Relaxed structures: amorphous Si41B34Li25 oxide

A learned potential made each cell by melting and quenching, and DFT then relaxed it at 0 K.

A cell of the glass, with its volume free (B14Li10O60Si17), relaxed in r2SCAN+rVV10:
101
Lattice="10.8745 0 0 0 10.8745 0 0 0 10.8745" pbc="T T T"
O 8.647 5.25 0.183
O 4.357 1.125 0.334
O 9.035 2.646 0.252
Si 0.929 6.99 0.297
O 1.941 5.757 0.649
Li 2.527 1.937 0.651
O 10.271 6.835 0.735
O 0.475 1.763 0.979
O 6.673 3.595 0.961
O 1.612 8.244 1.038
O 6.44 8.338 1.019
B 5.314 9.226 1.133
B 9.225 5.939 1.36
O 0.569 10.289 1.374
B 1.423 9.327 1.848
B 0.329 0.714 1.997
O 2.485 3.511 1.964
O 8.232 6.698 2.012
Li 4.929 0.736 2.142
Si 2.273 5.16 2.088
B 6.396 3.125 2.232
Si 7.479 8.079 2.248
O 4.905 9.833 2.191
O 9.861 4.98 2.308
O 8.593 9.267 2.332
Li 9.142 2.631 2.373
O 9.866 0.792 2.593
O 5.055 2.98 2.558
O 3.731 5.334 2.826
O 1.412 1.039 2.96
O 7.361 2.707 3.07
O 2.068 9.438 3.056
Si 3.744 3.696 3.153
O 1.124 5.52 3.171
B 10.627 5.563 3.303
Si 8.847 10.557 3.28
Li 1.437 2.811 3.441
O 7.405 0.364 3.47
O 6.6 8.003 3.619
Si 2.122 10.814 3.941
B 7.19 1.597 4.167
O 3.556 0.486 4.438
O 2.994 3.192 4.438
O 10.154 6.15 4.439
O 5.872 1.704 4.742
O 9.541 10.039 4.658
O 7.551 5.849 4.78
Si 6.565 7.153 4.957
O 8.245 1.778 5.132
O 1.182 10.719 5.236
O 5.14 6.48 5.433
Si 4.667 1.031 5.51
Si 9.008 5.617 5.459
O 9.36 4.047 5.595
Si 10.711 9.986 5.751
O 0.199 8.431 5.997
Li 2.27 2.866 6.181
Si 8.55 2.823 6.283
O 7.106 7.99 6.255
O 5.067 10.617 6.405
O 4.504 4.486 6.52
B 5.287 5.631 6.51
O 4.1 2.146 6.639
B 1.267 7.869 6.595
O 2.415 8.601 6.908
O 7.176 3.344 6.98
O 8.882 6.242 6.964
O 1.166 6.557 6.983
B 4.667 3.297 7.155
O 10.341 10.667 7.172
O 1.209 1.863 7.398
O 9.428 2.224 7.477
O 6.239 5.855 7.478
Si 7.493 6.986 7.501
B 3.454 8.14 7.709
B 4.799 10.22 7.674
Si 10.681 1.259 7.806
O 4.581 8.865 7.909
B 6.697 3.493 8.245
O 5.337 3.255 8.389
Si 1.859 6.239 8.412
O 3.344 6.931 8.362
Li 2.54 1.251 8.576
O 1.983 4.671 8.593
O 4.739 0.217 8.721
O 7.665 7.562 8.952
O 7.471 3.742 9.317
O 10.547 1.049 9.468
B 1.689 3.629 9.458
O 0.97 7.032 9.544
O 2.626 2.763 9.815
O 0.357 3.579 9.919
Li 9.042 6.791 9.922
Li 6.19 8.207 9.926
O 2.479 10.646 9.861
Li 4.503 2.676 10.104
Si 4.028 10.755 10.231
Li 0.771 10.424 10.307
Si 10.531 2.271 10.566
O 4.786 9.368 10.691
Si 7.94 3.837 10.843

A cell of the glass, with its volume free (B14Li10O60Si17), relaxed in r2SCAN+rVV10:
101
Lattice="10.7793 0 0 0 10.7793 0 0 0 10.7793" pbc="T T T"
O 5.453 0.284 0.436
O 6.609 5.81 0.512
B 9.191 2.508 0.577
Si 1.286 5.577 0.668
B 2.658 7.869 0.727
O 7.578 9.505 0.686
O 5.168 2.922 0.762
O 2.637 6.43 0.761
O 10.769 6.556 0.811
O 8.114 3.183 0.876
B 0.119 7.916 0.94
O 1.331 8.51 0.98
O 9.778 8.727 0.983
Li 1.325 1.318 1.177
B 8.449 8.509 1.151
O 10.428 2.623 1.272
Li 3.491 10.436 1.254
B 6.723 6.723 1.54
Si 6.499 10.422 1.492
Li 3.575 3.331 1.741
O 7.922 7.379 1.681
O 3.582 8.484 1.669
O 1.344 4.46 1.85
Li 6.706 2.792 1.983
O 7.241 0.831 2.324
O 3.009 1.167 2.273
O 5.672 6.927 2.376
Si 0.05 3.675 2.46
O 5.706 9.542 2.577
Si 4.75 8.219 2.733
O 9.656 4.731 2.868
O 8.951 9.999 3.452
Si 8.241 0.672 3.626
O 9.188 1.931 3.621
O 3.59 3.228 3.648
B 10.195 9.49 3.714
Si 3.435 1.61 3.753
O 0.511 2.948 3.818
O 0.512 10.316 3.776
O 10.258 8.15 3.942
O 4.211 8.172 4.242
O 4.863 1.065 4.37
Si 9.254 4.977 4.418
O 2.9 5.39 4.403
O 5.213 4.764 4.459
O 7.721 5.451 4.532
B 10.145 2.467 4.609
B 3.849 4.264 4.618
B 0.157 7.186 4.622
O 2.405 1.069 4.908
O 1.489 7.266 4.94
O 7.382 0.694 4.979
O 10.261 6.08 5.043
Si 0.949 0.418 5.07
O 9.446 3.609 5.292
Si 6.308 5.538 5.308
B 2.228 6.114 5.288
Si 5.869 0.477 5.485
O 10.59 1.46 5.54
O 6.005 7.06 5.742
Si 4.895 8.277 5.737
O 5.666 9.701 5.765
O 3.677 3.689 5.998
O 1.049 10.104 6.302
Li 8.185 3.462 6.681
O 2.236 5.85 6.661
O 6.578 4.732 6.768
Li 2.052 8.234 6.758
O 5.788 1.365 6.885
O 3.87 8.164 6.932
Si 3.204 4.654 7.192
Li 3.703 1.885 7.28
O 8.308 1.958 7.804
Si 0.995 10.583 7.85
B 5.874 5.059 7.913
O 4.519 5.305 7.928
O 2.146 0.907 8.136
Si 6.875 1.141 8.156
O 2.44 3.679 8.209
O 10.33 0.3 8.311
O 10.641 2.968 8.519
O 7.098 10.43 8.492
O 1.462 9.223 8.629
Si 9.634 1.696 8.743
Li 4.311 7.651 8.723
O 6.557 5.147 9.091
Si 1.248 3.381 9.266
O 6.354 2.109 9.382
B 2.584 1.103 9.547
O 3.942 1.526 9.46
Li 6.891 9.048 9.532
O 5.999 7.437 9.608
B 2.3 9.378 9.728
B 6.355 6.234 9.988
O 1.057 4.754 10.073
O 3.026 8.301 10.117
O 1.755 2.141 10.202
O 9.277 1.586 10.301
O 2.444 10.627 10.322
Si 5.184 1.751 10.466
Li 6.789 3.866 10.583

A cell of the glass, with its volume free (B14Li10O58Si16), relaxed in r2SCAN+rVV10:
98
Lattice="10.7543 0 0 0 10.7543 0 0 0 10.7543" pbc="T T T"
Si 5.168 3.663 0.061
O 9.381 7.92 0.152
Si 6.939 1.394 0.301
O 3.323 1.179 0.527
O 0.277 5.885 0.473
O 10.044 0.524 0.608
O 9.459 3.099 0.628
O 7.752 5.865 0.693
O 6.406 2.868 0.778
O 3.854 3.691 1.02
B 3.453 9.22 1.102
Si 8.48 7.259 1.345
Li 8.117 3.955 1.518
O 2.088 9.098 1.514
Li 6.221 9.44 1.521
Si 3.031 2.375 1.555
O 1.433 2.606 1.618
O 7.622 0.796 1.661
O 4.452 9.157 1.935
Si 9.206 0.618 1.999
O 7.367 8.116 2.026
Si 0.143 5.84 2.086
O 9.572 6.719 2.45
O 10.543 4.399 2.72
Si 0.334 2.891 2.779
O 1.502 6.347 2.799
O 9.888 1.778 2.943
O 9.122 10.095 2.96
O 3.583 2.108 3.066
Si 2.003 9.253 3.147
O 7.532 3.649 3.249
B 2.633 6.72 3.457
O 0.506 8.933 3.632
O 2.546 10.691 3.562
O 3.625 5.819 3.703
B 7.016 4.615 3.95
Li 7.304 7.503 3.868
O 2.83 8.027 3.854
B 3.444 0.965 3.989
Li 3.937 3.913 3.976
O 5.643 4.861 4.005
O 4.872 0.382 4.099
Li 8.456 2.371 4.125
B 4.99 6.109 4.052
O 1.101 2.771 4.192
Li 4.606 8.873 4.171
Si 9.851 9.425 4.195
O 5.522 7.264 4.312
B 6.042 0.807 4.411
O 7.191 1.119 4.738
O 7.855 5.518 4.681
O 8.889 8.253 4.838
O 3.067 1.436 5.32
B 8.979 5.066 5.311
O 10.158 10.417 5.457
Si 1.911 2.575 5.556
O 9.192 3.719 5.607
O 2.702 3.993 5.81
O 9.899 5.978 5.783
Si 9.399 7.466 6.2
O 4.496 9.489 6.166
B 8.463 3.025 6.575
Li 4.209 0.529 6.668
O 0.882 2.188 6.722
B 10.485 9.839 6.667
O 10.54 8.462 6.795
O 7.234 3.53 6.858
O 5.075 4.398 7.047
O 9.026 1.936 7.144
B 5.902 3.287 7.056
B 4.488 8.686 7.137
O 5.369 2.049 7.278
Si 3.401 4.28 7.297
O 8.197 7.286 7.285
Si 10.522 1.532 7.655
O 10.717 10.657 7.718
O 3.18 2.833 8.008
O 3.044 5.583 8.067
O 4.425 7.919 8.126
Li 4.995 6.127 8.282
B 4.346 2.123 8.4
B 8.346 6.651 8.5
O 4.021 0.716 8.714
Li 2.519 7.22 8.671
O 9.576 6.286 8.959
O 7.154 6.351 9.148
O 10.634 1.989 9.191
O 5.008 2.782 9.507
O 0.98 7.849 9.569
O 8.065 1.444 9.895
Si 10.528 7.003 10.117
Si 4.188 0.267 10.248
Si 9.597 1.873 10.426
B 6.9 5.795 10.385
O 5.67 5.173 10.476
Li 1.286 9.421 10.472
O 3.534 9.547 10.473
O 5.758 0.309 10.737

A cell of the glass, with its volume free (B13Li11O59Si17), relaxed in r2SCAN+rVV10:
100
Lattice="10.847 0 0 0 10.847 0 0 0 10.847" pbc="T T T"
B 0.093 4.044 0.11
O 1.373 4.383 0.065
B 0.364 0.088 0.151
Li 2.398 2.654 0.295
B 6.668 9.713 0.33
Li 7.476 3.241 0.366
O 5.332 9.52 0.615
O 1.266 1.05 0.744
O 4.077 3.744 0.706
Li 2.881 5.22 0.654
O 10.076 4.42 1.116
Si 5.968 6.087 1.065
O 10.712 9.907 1.123
O 7.57 10.271 1.126
O 4.44 6.594 1.411
O 2.909 10.293 1.371
Li 8.744 0.946 1.509
B 5.001 3.705 1.651
O 6.094 4.579 1.655
O 7.05 7.099 1.706
B 2.079 0.545 1.831
Si 4.374 9.937 1.858
O 8.239 2.804 2.013
O 2.937 1.712 2.318
Si 9.147 4.061 2.391
B 4.262 1.608 2.547
O 4.963 0.43 2.617
O 5.08 2.74 2.656
B 7.982 6.742 2.657
Si 10.716 10.216 2.748
O 8.397 5.463 2.757
O 1.261 0.188 3.005
Si 4.235 7.151 2.951
O 4.353 8.737 2.96
Li 7.826 9.859 3.02
O 9.393 0.173 3.155
Li 6.915 2.31 3.289
O 8.447 7.76 3.45
O 2.826 6.556 3.488
O 10.801 8.826 3.638
O 10.029 3.777 3.749
O 5.442 6.474 3.811
Li 1.299 1.721 4.101
Si 9.799 7.83 4.39
Li 9.283 1.54 4.535
O 10.431 6.348 4.453
O 6.863 9.982 4.636
O 1.445 4.573 4.674
Si 10.682 4.788 4.82
Si 2.539 5.739 4.874
O 7.676 2.413 4.955
O 3.908 5.002 5.328
Si 5.351 5.767 5.274
O 0.06 1.649 5.444
O 6.554 4.756 5.528
B 6.328 10.373 5.664
O 9.384 8.318 5.886
Si 6.855 3.205 6.038
O 2.055 6.825 5.983
O 5.367 2.469 6.206
O 5.191 7.047 6.282
O 10.228 4.635 6.377
O 5.762 10.753 6.765
Si 0.321 1.288 6.946
O 0.781 10.575 7.167
Si 5.109 1.34 7.327
B 10.458 5.563 7.36
O 3.546 1.062 7.54
O 7.462 3.234 7.549
Si 9.081 8.017 7.453
O 1.481 2.254 7.597
Si 1.937 6.845 7.603
O 9.513 6.469 7.728
O 7.518 8.179 7.814
Si 4.915 6.875 7.866
O 9.903 1.502 7.971
O 0.882 5.624 7.962
O 1.459 8.259 8.14
B 2.706 1.983 8.179
O 5.724 5.492 8.169
O 3.377 6.516 8.249
O 9.867 9.037 8.44
Si 0.578 9.593 8.43
O 5.864 1.763 8.694
O 5.365 8.178 8.712
B 6.994 2.721 8.78
B 6.678 8.561 8.842
Li 1.442 3.83 8.982
O 3.03 2.684 9.257
B 6.159 5.115 9.387
Si 9.601 1.946 9.486
O 8.011 2.177 9.668
O 6.442 3.836 9.705
O 10.432 3.318 9.84
O 0.912 10.278 9.818
Li 4.688 2.895 9.908
O 7.162 9.25 9.914
O 6.236 6.105 10.336
O 9.915 0.797 10.593
Li 9.046 9.804 10.719

A cell of the glass, with its volume free (B14Li10O60Si17), relaxed in r2SCAN+rVV10:
101
Lattice="10.6865 0 0 0 10.6865 0 0 0 10.6865" pbc="T T T"
B 6.225 1.614 0.1
O 9.107 3.114 0.145
O 3.589 0.203 0.203
O 5.079 2.344 0.194
O 5.945 4.546 0.296
B 4.788 3.718 0.537
O 7.598 6.59 0.556
Si 2.348 9.951 0.666
Li 7.63 10.457 0.737
O 7.328 1.648 1.021
B 1.508 6.368 0.987
B 0.885 1.418 1.123
Li 8.73 7.895 1.323
O 0.372 7.031 1.455
O 1.318 0.187 1.571
Si 9.748 3.379 1.624
O 10.471 4.803 1.627
O 2.913 8.842 1.694
O 2.558 6.089 1.808
O 0.122 2.172 1.95
O 4.327 3.861 1.895
O 8.413 9.585 2.038
B 10.176 6.101 2.051
Li 7.354 6.105 2.401
O 8.65 3.375 2.779
O 9.176 6.528 2.815
B 3.701 3.644 3.03
O 5.323 8.935 3.045
Si 3.706 8.918 3.111
Si 2.635 6.116 3.422
O 3.195 2.413 3.469
Si 8.783 10.042 3.509
Li 1.029 10.483 3.492
O 3.124 10.333 3.748
O 3.514 4.807 3.868
O 1.099 6.062 3.935
O 3.28 7.548 3.9
Li 10.31 7.759 3.893
O 8.556 0.957 3.992
O 10.242 9.613 3.982
Si 8.183 2.531 4.068
O 6.591 6.804 4.146
O 6.617 2.843 4.248
Si 6.297 8.376 4.276
Si 3.545 1.126 4.397
O 7.631 9.306 4.508
O 5.085 1.077 4.759
Li 5.424 5.193 4.82
Li 8.485 6.306 4.805
B 5.847 2.174 5.289
O 8.963 3.305 5.32
B 0.663 6.248 5.277
O 10.159 6.713 5.518
O 5.442 8.793 5.605
O 2.574 1.133 5.724
O 4.97 3.296 5.823
Li 7.664 10.67 5.977
O 1.707 5.989 6.161
O 6.75 1.621 6.312
B 8.486 3.878 6.443
O 7.932 5.157 6.5
O 3.386 7.904 6.942
B 5.361 3.775 7.017
Si 4.676 8.86 6.987
O 5.673 5.147 7.12
Si 2.752 0.461 7.181
O 4.183 10.389 7.329
Si 2.291 6.81 7.397
B 6.982 5.335 7.546
O 1.6 10.076 7.498
O 8.394 3.207 7.648
O 8.203 0.594 7.847
Si 7.209 2.025 7.872
O 5.703 2.945 8.055
O 5.7 8.363 8.141
O 1.095 7.601 8.168
O 2.636 1.646 8.319
O 3.034 5.729 8.328
O 10.656 1.529 8.373
Si 0.917 9.124 8.619
O 10.06 9.601 8.701
Si 9.5 0.432 8.807
O 7.369 5.506 8.836
O 1.325 3.828 8.941
Si 1.262 2.225 9.042
Li 4.226 2.463 9.233
Li 8.836 4.232 9.293
B 5.244 8.033 9.398
O 7.249 2.116 9.577
Si 2.455 4.874 9.568
O 5.305 6.781 9.866
O 1.58 9.331 10.089
O 4.606 8.961 10.157
O 9.1 0.733 10.348
O 3.617 4.033 10.259
Si 6.557 5.855 10.312
O 5.948 0.203 10.407
O 1.565 5.936 10.4
B 4.746 10.281 10.464
O 1.312 1.821 10.592
B 8.274 1.912 10.655

A cell of the glass, with its volume free (B14Li10O58Si16), relaxed in r2SCAN+rVV10:
98
Lattice="10.6595 0 0 0 10.6595 0 0 0 10.6595" pbc="T T T"
Li 9.187 8.731 0.194
O 8.029 7.24 0.269
O 0.744 1.433 0.38
Si 2.375 1.37 0.359
Si 7.831 1.183 0.522
B 6.676 7.421 0.5
Si 8.991 5.943 0.631
O 10.5 6.467 0.592
O 3.278 2.785 0.705
O 1.484 8.233 0.682
O 3.976 9.018 0.689
O 6.455 0.729 1.173
O 6.295 8.516 1.17
B 0.491 7.462 1.425
O 9 1.711 1.505
Si 10.574 1.553 1.799
O 10.095 8.478 1.806
B 5.01 8.856 1.773
O 2.701 0.856 1.938
O 8.473 5.375 2.018
Si 3.57 2.253 2.257
Li 3.098 9.751 2.422
B 5.834 0.604 2.494
O 4.98 10.134 2.478
O 0.495 2.831 2.596
O 1.096 6.89 2.632
O 0.076 0.249 2.748
O 4.544 7.868 2.731
O 5.041 1.909 2.757
Si 10.193 9.419 3.098
O 2.768 3.164 3.323
Si 7.82 5.315 3.494
O 6.496 6.285 3.535
O 6.796 0.589 3.605
B 1.427 3.016 3.583
B 1.318 7.527 3.784
O 8.769 9.485 3.808
O 7.494 3.826 3.881
Si 5.487 7.458 3.99
O 0.738 8.803 4.059
Li 6.091 2.653 4.241
O 8.964 6.032 4.474
Si 7.363 9.977 4.453
O 6.35 8.723 4.552
O 2.098 7.049 4.781
Li 8.301 2.458 4.858
O 0.994 2.977 4.87
O 4.473 6.98 5.173
B 3.184 6.688 5.497
Li 1.108 9.818 5.782
O 7.671 10.571 5.925
B 1.676 2.743 6.043
O 3.003 2.476 6.074
Si 8.953 5.748 6.059
O 9.467 1.542 6.202
O 6.928 2.676 6.182
O 9.693 4.318 6.356
O 5.081 4.535 6.509
O 7.409 5.489 6.496
O 9.905 9.78 6.53
B 8.891 0.229 6.654
O 2.918 5.982 6.662
Si 6.608 4.083 6.802
O 9.449 7.051 6.896
Si 9.977 2.858 7.042
O 2.462 9.756 7.045
Li 6.363 1.084 7.207
O 0.932 2.703 7.184
B 3.695 2.584 7.274
Si 3.937 5.075 7.514
Si 10.027 8.45 7.489
O 4.62 1.765 7.703
O 0.899 8.134 7.834
B 2.094 8.854 7.943
O 8.456 0.39 8.049
Li 3.732 0.064 8.081
O 3.323 3.697 8.124
O 6.691 7.963 8.093
B 6.112 9.035 8.331
O 6.875 4.105 8.448
O 9.344 2.936 8.517
Li 6.757 6.197 8.51
O 5.58 10.141 8.642
O 4.683 5.869 8.711
O 9.326 8.97 8.901
O 2.889 8.553 9.051
B 8.74 10.223 9.055
Si 8.125 3.574 9.346
Li 4.195 2.483 9.506
O 3.16 0.732 9.828
B 4.632 6.287 10.015
O 8.715 4.832 10.145
O 7.445 2.41 10.218
Li 4.85 10.468 10.399
O 8.46 10.543 10.373
O 3.462 6.542 10.634
O 5.881 6.454 10.563
Si 2.876 8.07 10.594
